Relaxed structures from a DFT study of the reaction SnH4(g) → SnH3* + H* (dissociative adsorption) at two neighbouring atoms of a step's edge (bare Si and bare Si) on otherwise H-covered Si(001)-2×1 with unrebonded SB steps

They can include metastable forms and reference structures, such as a clean host or a free molecule. Learned potentials proposed many of the starting structures, and made any amorphous part.

A slab (H102Si204Sn), relaxed in r2SCAN+rVV10 with the first 128 atoms held:
307
Lattice="15.3748 0 0 0 30.7495 0 0 0 25" pbc="T T F"
H 1.922 0.789 6
H 5.766 0.789 6
H 9.609 0.789 6
H 13.453 0.789 6
H 1.922 3.055 6
H 5.766 3.055 6
H 9.609 3.055 6
H 13.453 3.055 6
H 1.922 4.633 6
H 5.766 4.633 6
H 9.609 4.633 6
H 13.453 4.633 6
H 1.922 6.899 6
H 5.766 6.899 6
H 9.609 6.899 6
H 13.453 6.899 6
H 1.922 8.476 6
H 5.766 8.476 6
H 9.609 8.476 6
H 13.453 8.476 6
H 1.922 10.742 6
H 5.766 10.742 6
H 9.609 10.742 6
H 13.453 10.742 6
H 1.922 12.32 6
H 5.766 12.32 6
H 9.609 12.32 6
H 13.453 12.32 6
H 1.922 14.586 6
H 5.766 14.586 6
H 9.609 14.586 6
H 13.453 14.586 6
H 1.922 16.164 6
H 5.766 16.164 6
H 9.609 16.164 6
H 13.453 16.164 6
H 1.922 18.43 6
H 5.766 18.43 6
H 9.609 18.43 6
H 13.453 18.43 6
H 1.922 20.007 6
H 5.766 20.007 6
H 9.609 20.007 6
H 13.453 20.007 6
H 1.922 22.273 6
H 5.766 22.273 6
H 9.609 22.273 6
H 13.453 22.273 6
H 1.922 23.851 6
H 5.766 23.851 6
H 9.609 23.851 6
H 13.453 23.851 6
H 1.922 26.117 6
H 5.766 26.117 6
H 9.609 26.117 6
H 13.453 26.117 6
H 1.922 27.695 6
H 5.766 27.695 6
H 9.609 27.695 6
H 13.453 27.695 6
H 1.922 29.961 6
H 5.766 29.961 6
H 9.609 29.961 6
H 13.453 29.961 6
Si 1.922 1.922 6.968
Si 5.766 1.922 6.968
Si 9.609 1.922 6.968
Si 13.453 1.922 6.968
Si 1.922 5.766 6.968
Si 5.766 5.766 6.968
Si 9.609 5.766 6.968
Si 13.453 5.766 6.968
Si 1.922 9.609 6.968
Si 5.766 9.609 6.968
Si 9.609 9.609 6.968
Si 13.453 9.609 6.968
Si 1.922 13.453 6.968
Si 5.766 13.453 6.968
Si 9.609 13.453 6.968
Si 13.453 13.453 6.968
Si 1.922 17.297 6.968
Si 5.766 17.297 6.968
Si 9.609 17.297 6.968
Si 13.453 17.297 6.968
Si 1.922 21.14 6.968
Si 5.766 21.14 6.968
Si 9.609 21.14 6.968
Si 13.453 21.14 6.968
Si 1.922 24.984 6.968
Si 5.766 24.984 6.968
Si 9.609 24.984 6.968
Si 13.453 24.984 6.968
Si 1.922 28.828 6.968
Si 5.766 28.828 6.968
Si 9.609 28.828 6.968
Si 13.453 28.828 6.968
Si 0 1.922 8.327
Si 3.844 1.922 8.327
Si 7.687 1.922 8.327
Si 11.531 1.922 8.327
Si 0 5.766 8.327
Si 3.844 5.766 8.327
Si 7.687 5.766 8.327
Si 11.531 5.766 8.327
Si 0 9.609 8.327
Si 3.844 9.609 8.327
Si 7.687 9.609 8.327
Si 11.531 9.609 8.327
Si 0 13.453 8.327
Si 3.844 13.453 8.327
Si 7.687 13.453 8.327
Si 11.531 13.453 8.327
Si 0 17.297 8.327
Si 3.844 17.297 8.327
Si 7.687 17.297 8.327
Si 11.531 17.297 8.327
Si 0 21.14 8.327
Si 3.844 21.14 8.327
Si 7.687 21.14 8.327
Si 11.531 21.14 8.327
Si 0 24.984 8.327
Si 3.844 24.984 8.327
Si 7.687 24.984 8.327
Si 11.531 24.984 8.327
Si 0 28.828 8.327
Si 3.844 28.828 8.327
Si 7.687 28.828 8.327
Si 11.531 28.828 8.327
Si 0 0.001 9.624
Si 3.844 0.002 9.624
Si 7.687 0.001 9.624
Si 11.531 0.001 9.624
Si 0.005 7.685 9.621
Si 3.845 7.686 9.625
Si 7.687 7.685 9.622
Si 11.532 7.685 9.624
Si 0.006 3.841 9.74
Si 3.844 3.843 9.744
Si 7.684 3.841 9.741
Si 11.531 3.842 9.742
Si 3.862 11.514 9.717
Si 7.677 11.514 9.722
Si 11.547 11.513 9.72
Si 15.355 11.514 9.72
Si 3.864 15.372 9.687
Si 7.672 15.37 9.691
Si 11.549 15.369 9.692
Si 15.35 15.37 9.69
Si 3.876 19.219 9.682
Si 7.648 19.221 9.678
Si 11.565 19.22 9.68
Si 15.342 19.221 9.679
Si 3.863 23.066 9.686
Si 7.666 23.066 9.685
Si 11.551 23.066 9.686
Si 15.355 23.066 9.686
Si 3.86 26.924 9.714
Si 7.669 26.924 9.713
Si 11.548 26.924 9.714
Si 15.358 26.924 9.714
Si 1.922 0.02 10.932
Si 5.765 0.006 10.932
Si 9.609 0.018 10.932
Si 13.453 0.003 10.932
Si 1.924 7.665 10.933
Si 5.767 7.681 10.933
Si 9.607 7.661 10.929
Si 13.459 7.672 10.925
Si 9.604 19.229 10.942
Si 1.92 15.328 10.995
Si 9.612 15.317 11.011
Si 1.921 19.219 10.953
Si 1.921 23.11 10.994
Si 9.608 23.114 10.991
Si 9.608 26.996 11.049
Si 9.604 3.832 11.142
Si 13.46 3.831 11.139
Si 1.922 11.442 11.055
Si 9.615 11.442 11.072
Si 5.769 11.52 11.145
Si 5.766 15.389 11.1
Si 13.448 15.379 11.111
Si 5.763 19.223 11.124
Si 13.456 19.225 11.119
Si 5.764 23.054 11.098
Si 13.453 23.055 11.098
Si 5.764 26.921 11.139
Si 13.453 26.92 11.139
Si 1.922 26.994 11.052
Si 1.924 3.842 11.152
Si 5.765 3.842 11.15
Si 13.448 11.514 11.153
Si 1.921 13.383 12.335
Si 1.919 17.287 12.268
Si 9.601 17.301 12.253
Si 1.921 21.151 12.268
Si 9.607 21.158 12.264
Si 1.921 25.055 12.334
Si 9.607 25.059 12.33
Si 1.922 1.83 12.416
Si 5.765 1.825 12.411
Si 9.608 1.828 12.414
Si 13.454 1.821 12.409
Si 9.6 5.838 12.399
Si 13.468 5.843 12.392
Si 1.925 5.853 12.415
Si 5.766 5.86 12.41
Si 1.923 9.485 12.402
Si 5.77 9.501 12.411
Si 9.612 9.474 12.408
Si 13.458 9.487 12.407
Si 9.617 13.374 12.376
Si 1.922 28.949 12.399
Si 5.765 28.935 12.407
Si 9.609 28.948 12.4
Si 13.453 28.933 12.408
Si 5.767 13.487 12.5
Si 13.446 13.474 12.522
Si 5.763 17.301 12.52
Si 13.456 17.305 12.513
Si 5.763 21.148 12.52
Si 13.453 21.148 12.52
Si 5.763 24.959 12.494
Si 13.452 24.959 12.495
Si 0 1.209 13.628
Si 3.845 1.21 13.629
Si 7.686 1.209 13.628
Si 11.532 1.211 13.626
Si 11.536 6.418 13.594
Si 0.001 6.467 13.626
Si 3.846 6.475 13.629
Si 7.689 6.467 13.627
Si 11.539 8.812 13.591
Si 0.003 8.879 13.627
Si 3.846 8.887 13.625
Si 7.69 8.879 13.631
Si 0.001 29.547 13.624
Si 3.843 29.548 13.624
Si 7.688 29.547 13.624
Si 11.531 29.548 13.623
Si 11.417 17.367 13.729
Si 0.075 13.478 13.777
Si 3.772 13.484 13.77
Si 7.751 13.497 13.789
Si 11.461 13.523 13.823
Si 0.108 17.301 13.762
Si 3.731 17.301 13.761
Si 7.797 17.317 13.755
Si 0.109 21.142 13.761
Si 3.731 21.142 13.761
Si 7.796 21.153 13.758
Si 11.418 21.171 13.756
Si 0.07 24.959 13.768
Si 3.772 24.959 13.768
Si 7.756 24.966 13.765
Si 11.459 24.978 13.765
H 0.103 12.262 14.65
H 3.757 12.267 14.642
H 0.088 26.177 14.639
H 3.755 26.177 14.639
H 7.773 26.187 14.632
H 11.442 26.205 14.622
H 7.745 12.291 14.675
H 3.847 1.738 15.025
H 7.685 1.738 15.025
H 11.535 1.74 15.023
H 15.371 1.738 15.025
H 3.848 5.946 15.025
H 7.689 5.933 15.021
H 11.54 5.902 14.995
H 15.369 5.934 15.021
H 11.546 9.241 15.013
H 0.008 9.407 15.023
H 3.837 9.416 15.02
H 7.697 9.405 15.027
Si 0.714 15.391 14.999
Si 3.125 15.391 14.997
Si 8.411 15.417 14.996
Si 10.821 15.482 14.96
Si 0.717 19.222 14.979
Si 3.124 19.222 14.979
Si 8.404 19.236 14.976
Si 10.81 19.26 14.973
Si 0.715 23.052 14.996
Si 3.126 23.052 14.996
Si 8.402 23.063 14.995
Si 10.813 23.076 14.995
H 0.009 29.017 15.019
H 3.836 29.018 15.019
H 7.695 29.018 15.019
H 11.523 29.021 15.019
H 9.978 10.939 15.881
Sn 11.339 11.975 15.899
H 12.778 11.085 16.152
H 11.366 15.512 16.348
H 0.178 15.41 16.392
H 3.662 15.41 16.39
H 7.887 15.445 16.393
H 0.18 19.221 16.372
H 3.661 19.221 16.372
H 7.866 19.232 16.369
H 11.355 19.236 16.363
H 0.179 23.033 16.389
H 3.662 23.033 16.389
H 7.865 23.041 16.387
H 11.351 23.047 16.387
H 11.146 13.03 17.24

A slab (H102Si204Sn), relaxed in r2SCAN+rVV10 with the first 128 atoms held:
307
Lattice="15.3748 0 0 0 30.7495 0 0 0 25" pbc="T T F"
H 1.922 0.789 6
H 5.766 0.789 6
H 9.609 0.789 6
H 13.453 0.789 6
H 1.922 3.055 6
H 5.766 3.055 6
H 9.609 3.055 6
H 13.453 3.055 6
H 1.922 4.633 6
H 5.766 4.633 6
H 9.609 4.633 6
H 13.453 4.633 6
H 1.922 6.899 6
H 5.766 6.899 6
H 9.609 6.899 6
H 13.453 6.899 6
H 1.922 8.476 6
H 5.766 8.476 6
H 9.609 8.476 6
H 13.453 8.476 6
H 1.922 10.742 6
H 5.766 10.742 6
H 9.609 10.742 6
H 13.453 10.742 6
H 1.922 12.32 6
H 5.766 12.32 6
H 9.609 12.32 6
H 13.453 12.32 6
H 1.922 14.586 6
H 5.766 14.586 6
H 9.609 14.586 6
H 13.453 14.586 6
H 1.922 16.164 6
H 5.766 16.164 6
H 9.609 16.164 6
H 13.453 16.164 6
H 1.922 18.43 6
H 5.766 18.43 6
H 9.609 18.43 6
H 13.453 18.43 6
H 1.922 20.007 6
H 5.766 20.007 6
H 9.609 20.007 6
H 13.453 20.007 6
H 1.922 22.273 6
H 5.766 22.273 6
H 9.609 22.273 6
H 13.453 22.273 6
H 1.922 23.851 6
H 5.766 23.851 6
H 9.609 23.851 6
H 13.453 23.851 6
H 1.922 26.117 6
H 5.766 26.117 6
H 9.609 26.117 6
H 13.453 26.117 6
H 1.922 27.695 6
H 5.766 27.695 6
H 9.609 27.695 6
H 13.453 27.695 6
H 1.922 29.961 6
H 5.766 29.961 6
H 9.609 29.961 6
H 13.453 29.961 6
Si 1.922 1.922 6.968
Si 5.766 1.922 6.968
Si 9.609 1.922 6.968
Si 13.453 1.922 6.968
Si 1.922 5.766 6.968
Si 5.766 5.766 6.968
Si 9.609 5.766 6.968
Si 13.453 5.766 6.968
Si 1.922 9.609 6.968
Si 5.766 9.609 6.968
Si 9.609 9.609 6.968
Si 13.453 9.609 6.968
Si 1.922 13.453 6.968
Si 5.766 13.453 6.968
Si 9.609 13.453 6.968
Si 13.453 13.453 6.968
Si 1.922 17.297 6.968
Si 5.766 17.297 6.968
Si 9.609 17.297 6.968
Si 13.453 17.297 6.968
Si 1.922 21.14 6.968
Si 5.766 21.14 6.968
Si 9.609 21.14 6.968
Si 13.453 21.14 6.968
Si 1.922 24.984 6.968
Si 5.766 24.984 6.968
Si 9.609 24.984 6.968
Si 13.453 24.984 6.968
Si 1.922 28.828 6.968
Si 5.766 28.828 6.968
Si 9.609 28.828 6.968
Si 13.453 28.828 6.968
Si 0 1.922 8.327
Si 3.844 1.922 8.327
Si 7.687 1.922 8.327
Si 11.531 1.922 8.327
Si 0 5.766 8.327
Si 3.844 5.766 8.327
Si 7.687 5.766 8.327
Si 11.531 5.766 8.327
Si 0 9.609 8.327
Si 3.844 9.609 8.327
Si 7.687 9.609 8.327
Si 11.531 9.609 8.327
Si 0 13.453 8.327
Si 3.844 13.453 8.327
Si 7.687 13.453 8.327
Si 11.531 13.453 8.327
Si 0 17.297 8.327
Si 3.844 17.297 8.327
Si 7.687 17.297 8.327
Si 11.531 17.297 8.327
Si 0 21.14 8.327
Si 3.844 21.14 8.327
Si 7.687 21.14 8.327
Si 11.531 21.14 8.327
Si 0 24.984 8.327
Si 3.844 24.984 8.327
Si 7.687 24.984 8.327
Si 11.531 24.984 8.327
Si 0 28.828 8.327
Si 3.844 28.828 8.327
Si 7.687 28.828 8.327
Si 11.531 28.828 8.327
Si 0 0.001 9.624
Si 3.843 0.002 9.624
Si 7.687 0.001 9.624
Si 11.531 0.001 9.624
Si 0 7.686 9.624
Si 3.842 7.686 9.624
Si 7.681 7.684 9.62
Si 11.531 7.685 9.624
Si 0.004 3.841 9.741
Si 3.842 3.843 9.745
Si 7.683 3.841 9.741
Si 11.53 3.842 9.743
Si 3.862 11.513 9.717
Si 7.675 11.515 9.72
Si 11.549 11.514 9.72
Si 15.353 11.514 9.721
Si 3.868 15.372 9.687
Si 7.679 15.367 9.696
Si 11.55 15.37 9.691
Si 15.357 15.372 9.686
Si 3.877 19.219 9.681
Si 7.649 19.221 9.678
Si 11.566 19.22 9.68
Si 15.342 19.22 9.68
Si 3.863 23.066 9.686
Si 7.666 23.066 9.685
Si 11.551 23.066 9.686
Si 15.355 23.066 9.686
Si 3.86 26.924 9.714
Si 7.669 26.924 9.713
Si 11.548 26.924 9.714
Si 15.358 26.924 9.714
Si 1.922 0.02 10.932
Si 5.765 0.006 10.932
Si 9.609 0.017 10.932
Si 13.453 0.004 10.932
Si 1.92 7.666 10.932
Si 5.763 7.681 10.933
Si 9.602 7.654 10.922
Si 13.454 7.68 10.933
Si 9.605 19.225 10.943
Si 1.925 15.329 10.995
Si 9.62 15.307 11.021
Si 1.921 19.22 10.953
Si 1.921 23.11 10.994
Si 9.608 23.112 10.991
Si 9.608 26.995 11.05
Si 9.603 3.831 11.143
Si 13.457 3.834 11.141
Si 1.922 11.442 11.054
Si 9.614 11.438 11.066
Si 5.768 11.519 11.145
Si 5.771 15.387 11.101
Si 13.456 15.39 11.098
Si 5.763 19.223 11.123
Si 13.456 19.227 11.12
Si 5.764 23.054 11.098
Si 13.453 23.056 11.099
Si 5.764 26.92 11.139
Si 13.453 26.921 11.139
Si 1.922 26.994 11.052
Si 1.922 3.842 11.153
Si 5.764 3.842 11.15
Si 13.448 11.52 11.156
Si 1.927 13.383 12.334
Si 1.921 17.288 12.268
Si 9.604 17.296 12.255
Si 1.921 21.152 12.267
Si 9.607 21.155 12.264
Si 1.921 25.055 12.334
Si 9.607 25.057 12.33
Si 1.922 1.83 12.416
Si 5.765 1.825 12.411
Si 9.608 1.827 12.415
Si 13.454 1.823 12.41
Si 9.596 5.838 12.398
Si 13.462 5.848 12.396
Si 1.921 5.854 12.415
Si 5.762 5.86 12.41
Si 1.918 9.485 12.4
Si 5.765 9.501 12.411
Si 9.602 9.469 12.391
Si 13.448 9.495 12.422
Si 9.627 13.355 12.389
Si 1.922 28.949 12.399
Si 5.765 28.935 12.407
Si 9.609 28.948 12.4
Si 13.453 28.934 12.408
Si 5.773 13.485 12.5
Si 13.455 13.495 12.506
Si 5.764 17.3 12.519
Si 13.457 17.306 12.514
Si 5.764 21.147 12.52
Si 13.453 21.149 12.52
Si 5.764 24.959 12.494
Si 13.452 24.96 12.495
Si -0.001 1.21 13.628
Si 3.844 1.21 13.629
Si 7.686 1.209 13.628
Si 11.532 1.21 13.627
Si 11.528 6.425 13.598
Si 3.843 6.476 13.628
Si 7.685 6.468 13.626
Si 15.372 6.47 13.627
Si 11.516 8.821 13.593
Si 0 8.881 13.631
Si 3.84 8.887 13.624
Si 7.686 8.879 13.626
Si 0 29.548 13.624
Si 3.843 29.548 13.624
Si 7.687 29.547 13.624
Si 11.53 29.548 13.623
Si 11.418 17.361 13.734
Si 0.077 13.485 13.769
Si 3.778 13.484 13.771
Si 7.756 13.485 13.794
Si 11.488 13.523 13.822
Si 0.11 17.302 13.761
Si 3.733 17.302 13.761
Si 7.797 17.315 13.753
Si 0.11 21.143 13.761
Si 3.732 21.143 13.761
Si 7.797 21.15 13.758
Si 11.419 21.168 13.757
Si 0.07 24.96 13.768
Si 3.772 24.96 13.768
Si 7.756 24.965 13.765
Si 11.458 24.976 13.765
H 0.091 12.268 14.641
H 3.761 12.267 14.643
H 0.088 26.178 14.639
H 3.755 26.177 14.638
H 7.774 26.185 14.633
H 11.441 26.202 14.623
H 7.747 12.284 14.686
H 3.847 1.738 15.025
H 7.685 1.738 15.025
H 11.534 1.74 15.023
H 15.37 1.739 15.025
H 3.845 5.946 15.025
H 7.687 5.935 15.021
H 11.528 5.911 15
H 15.367 5.936 15.022
H 11.469 9.258 15.012
H 0.019 9.405 15.028
H 3.832 9.416 15.02
H 7.704 9.41 15.02
Si 0.717 15.393 14.998
Si 3.129 15.392 14.997
Si 8.407 15.412 14.991
Si 10.816 15.472 14.962
Si 0.718 19.223 14.979
Si 3.125 19.222 14.979
Si 8.405 19.233 14.977
Si 10.811 19.257 14.975
Si 0.716 23.053 14.996
Si 3.127 23.053 14.996
Si 8.402 23.061 14.994
Si 10.813 23.073 14.995
H 0.008 29.018 15.019
H 3.836 29.018 15.019
H 7.694 29.017 15.019
H 11.523 29.02 15.019
H 13.111 10.943 15.77
Sn 11.775 12.005 15.901
H 10.361 11.142 16.331
H 0.179 15.408 16.39
H 3.665 15.411 16.39
H 7.887 15.44 16.39
H 11.347 15.501 16.356
H 0.181 19.222 16.372
H 3.663 19.222 16.372
H 7.866 19.229 16.369
H 11.355 19.236 16.365
H 0.179 23.034 16.389
H 3.663 23.033 16.388
H 7.865 23.039 16.387
H 11.351 23.044 16.387
H 12.13 13.094 17.18

A slab (H102Si204Sn, net moment 2 μB), relaxed in r2SCAN+rVV10 with the first 128 atoms held:
307
Lattice="15.3748 0 0 0 30.7495 0 0 0 25" pbc="T T F"
H 1.922 0.789 6
H 5.766 0.789 6
H 9.609 0.789 6
H 13.453 0.789 6
H 1.922 3.055 6
H 5.766 3.055 6
H 9.609 3.055 6
H 13.453 3.055 6
H 1.922 4.633 6
H 5.766 4.633 6
H 9.609 4.633 6
H 13.453 4.633 6
H 1.922 6.899 6
H 5.766 6.899 6
H 9.609 6.899 6
H 13.453 6.899 6
H 1.922 8.476 6
H 5.766 8.476 6
H 9.609 8.476 6
H 13.453 8.476 6
H 1.922 10.742 6
H 5.766 10.742 6
H 9.609 10.742 6
H 13.453 10.742 6
H 1.922 12.32 6
H 5.766 12.32 6
H 9.609 12.32 6
H 13.453 12.32 6
H 1.922 14.586 6
H 5.766 14.586 6
H 9.609 14.586 6
H 13.453 14.586 6
H 1.922 16.164 6
H 5.766 16.164 6
H 9.609 16.164 6
H 13.453 16.164 6
H 1.922 18.43 6
H 5.766 18.43 6
H 9.609 18.43 6
H 13.453 18.43 6
H 1.922 20.007 6
H 5.766 20.007 6
H 9.609 20.007 6
H 13.453 20.007 6
H 1.922 22.273 6
H 5.766 22.273 6
H 9.609 22.273 6
H 13.453 22.273 6
H 1.922 23.851 6
H 5.766 23.851 6
H 9.609 23.851 6
H 13.453 23.851 6
H 1.922 26.117 6
H 5.766 26.117 6
H 9.609 26.117 6
H 13.453 26.117 6
H 1.922 27.695 6
H 5.766 27.695 6
H 9.609 27.695 6
H 13.453 27.695 6
H 1.922 29.961 6
H 5.766 29.961 6
H 9.609 29.961 6
H 13.453 29.961 6
Si 1.922 1.922 6.968
Si 5.766 1.922 6.968
Si 9.609 1.922 6.968
Si 13.453 1.922 6.968
Si 1.922 5.766 6.968
Si 5.766 5.766 6.968
Si 9.609 5.766 6.968
Si 13.453 5.766 6.968
Si 1.922 9.609 6.968
Si 5.766 9.609 6.968
Si 9.609 9.609 6.968
Si 13.453 9.609 6.968
Si 1.922 13.453 6.968
Si 5.766 13.453 6.968
Si 9.609 13.453 6.968
Si 13.453 13.453 6.968
Si 1.922 17.297 6.968
Si 5.766 17.297 6.968
Si 9.609 17.297 6.968
Si 13.453 17.297 6.968
Si 1.922 21.14 6.968
Si 5.766 21.14 6.968
Si 9.609 21.14 6.968
Si 13.453 21.14 6.968
Si 1.922 24.984 6.968
Si 5.766 24.984 6.968
Si 9.609 24.984 6.968
Si 13.453 24.984 6.968
Si 1.922 28.828 6.968
Si 5.766 28.828 6.968
Si 9.609 28.828 6.968
Si 13.453 28.828 6.968
Si 0 1.922 8.327
Si 3.844 1.922 8.327
Si 7.687 1.922 8.327
Si 11.531 1.922 8.327
Si 0 5.766 8.327
Si 3.844 5.766 8.327
Si 7.687 5.766 8.327
Si 11.531 5.766 8.327
Si 0 9.609 8.327
Si 3.844 9.609 8.327
Si 7.687 9.609 8.327
Si 11.531 9.609 8.327
Si 0 13.453 8.327
Si 3.844 13.453 8.327
Si 7.687 13.453 8.327
Si 11.531 13.453 8.327
Si 0 17.297 8.327
Si 3.844 17.297 8.327
Si 7.687 17.297 8.327
Si 11.531 17.297 8.327
Si 0 21.14 8.327
Si 3.844 21.14 8.327
Si 7.687 21.14 8.327
Si 11.531 21.14 8.327
Si 0 24.984 8.327
Si 3.844 24.984 8.327
Si 7.687 24.984 8.327
Si 11.531 24.984 8.327
Si 0 28.828 8.327
Si 3.844 28.828 8.327
Si 7.687 28.828 8.327
Si 11.531 28.828 8.327
Si 0 0.002 9.624
Si 3.844 0.002 9.624
Si 7.687 0.002 9.624
Si 11.531 0.002 9.624
Si 0.001 7.685 9.624
Si 3.844 7.685 9.624
Si 7.689 7.686 9.625
Si 11.53 7.686 9.625
Si 0.001 3.843 9.745
Si 3.843 3.843 9.745
Si 7.688 3.843 9.745
Si 11.53 3.843 9.745
Si 3.862 11.514 9.715
Si 7.672 11.514 9.716
Si 11.546 11.514 9.716
Si 15.358 11.514 9.715
Si 3.861 15.373 9.684
Si 7.662 15.371 9.685
Si 11.553 15.371 9.685
Si 15.357 15.372 9.684
Si 3.878 19.218 9.683
Si 7.653 19.217 9.683
Si 11.564 19.217 9.683
Si 15.34 19.218 9.683
Si 3.864 23.065 9.686
Si 7.667 23.065 9.686
Si 11.551 23.065 9.686
Si 15.355 23.065 9.686
Si 3.861 26.923 9.714
Si 7.67 26.923 9.714
Si 11.548 26.923 9.714
Si 15.358 26.923 9.714
Si 1.922 0.02 10.932
Si 5.766 0.006 10.932
Si 9.609 0.02 10.932
Si 13.453 0.006 10.932
Si 1.923 7.666 10.932
Si 5.766 7.68 10.932
Si 9.609 7.669 10.937
Si 13.454 7.678 10.93
Si 1.921 15.328 10.994
Si 9.606 15.327 10.985
Si 1.922 19.218 10.954
Si 9.609 19.214 10.957
Si 1.922 23.109 10.995
Si 9.609 23.108 10.994
Si 13.454 3.841 11.15
Si 1.922 11.443 11.053
Si 9.609 11.441 11.058
Si 5.767 11.516 11.141
Si 13.452 11.515 11.139
Si 5.761 15.386 11.099
Si 13.455 15.387 11.098
Si 5.766 19.215 11.127
Si 13.452 19.216 11.127
Si 5.765 23.051 11.1
Si 13.453 23.05 11.1
Si 5.765 26.919 11.14
Si 13.453 26.918 11.14
Si 1.922 26.993 11.052
Si 9.609 26.993 11.052
Si 1.922 3.843 11.153
Si 5.766 3.843 11.151
Si 9.609 3.843 11.153
Si 1.922 13.383 12.335
Si 9.606 13.38 12.34
Si 1.922 17.286 12.269
Si 9.607 17.277 12.27
Si 1.922 21.15 12.268
Si 9.609 21.149 12.268
Si 1.922 25.054 12.334
Si 9.609 25.054 12.333
Si 1.922 1.831 12.416
Si 5.766 1.825 12.411
Si 9.609 1.83 12.416
Si 13.453 1.824 12.411
Si 1.923 5.855 12.416
Si 5.766 5.861 12.41
Si 9.608 5.855 12.416
Si 13.456 5.859 12.409
Si 1.923 9.487 12.399
Si 5.766 9.5 12.407
Si 9.609 9.489 12.41
Si 13.457 9.499 12.405
Si 1.922 28.949 12.399
Si 5.766 28.934 12.407
Si 9.609 28.949 12.399
Si 13.453 28.934 12.408
Si 5.763 13.477 12.499
Si 13.462 13.476 12.496
Si 5.766 17.29 12.526
Si 13.452 17.291 12.525
Si 5.765 21.142 12.522
Si 13.453 21.141 12.522
Si 5.765 24.955 12.496
Si 13.453 24.955 12.496
Si -0.001 1.21 13.629
Si 3.845 1.21 13.629
Si 7.687 1.21 13.628
Si 11.532 1.21 13.628
Si 0 6.475 13.628
Si 3.845 6.476 13.628
Si 7.686 6.475 13.629
Si 11.534 6.47 13.625
Si 0.002 8.887 13.624
Si 3.844 8.887 13.624
Si 7.685 8.888 13.628
Si 11.537 8.881 13.62
Si 0.001 29.548 13.624
Si 3.843 29.548 13.624
Si 7.688 29.548 13.624
Si 11.531 29.548 13.624
Si 7.756 13.528 13.744
Si 11.463 13.546 13.726
Si 0.075 13.478 13.774
Si 3.771 13.478 13.772
Si 0.111 17.297 13.763
Si 3.732 17.296 13.763
Si 7.799 17.296 13.765
Si 11.418 17.301 13.763
Si 0.111 21.139 13.761
Si 3.733 21.139 13.761
Si 7.798 21.143 13.76
Si 11.42 21.142 13.761
Si 0.071 24.956 13.769
Si 3.773 24.957 13.769
Si 7.758 24.959 13.768
Si 11.46 24.959 13.768
H 0.091 12.26 14.643
H 3.751 12.261 14.643
H 0.087 26.173 14.64
H 3.756 26.174 14.64
H 7.775 26.178 14.637
H 11.443 26.177 14.637
H 3.847 1.738 15.025
H 7.684 1.738 15.025
H 11.535 1.738 15.025
H 15.371 1.738 15.025
H 3.848 5.947 15.025
H 7.682 5.945 15.025
H 11.537 5.946 15.024
H 15.372 5.947 15.024
H 0.008 9.417 15.019
H 3.838 9.417 15.019
H 7.679 9.411 15.026
H 11.552 9.393 15.022
Si 0.716 15.387 15
Si 3.127 15.387 14.999
Si 8.405 15.386 15.014
Si 10.811 15.391 15.012
Si 0.718 19.218 14.98
Si 3.125 19.218 14.98
Si 8.405 19.223 14.979
Si 10.811 19.224 14.98
Si 0.716 23.049 14.996
Si 3.127 23.049 14.996
Si 8.404 23.053 14.996
Si 10.814 23.052 14.996
H 0.008 29.018 15.019
H 3.836 29.018 15.019
H 7.695 29.018 15.019
H 11.523 29.018 15.019
H 9.596 11.417 15.243
H 0.176 15.404 16.392
H 3.664 15.406 16.392
H 7.859 15.419 16.401
H 11.365 15.409 16.397
H 0.181 19.219 16.373
H 3.662 19.219 16.373
H 7.868 19.223 16.372
H 11.349 19.221 16.373
H 0.18 23.031 16.389
H 3.663 23.031 16.389
H 7.867 23.033 16.389
H 11.351 23.032 16.389
Sn 10.147 11.606 16.85
H 11.851 11.686 16.891
H 9.499 13.057 17.479
H 9.606 10.281 17.783
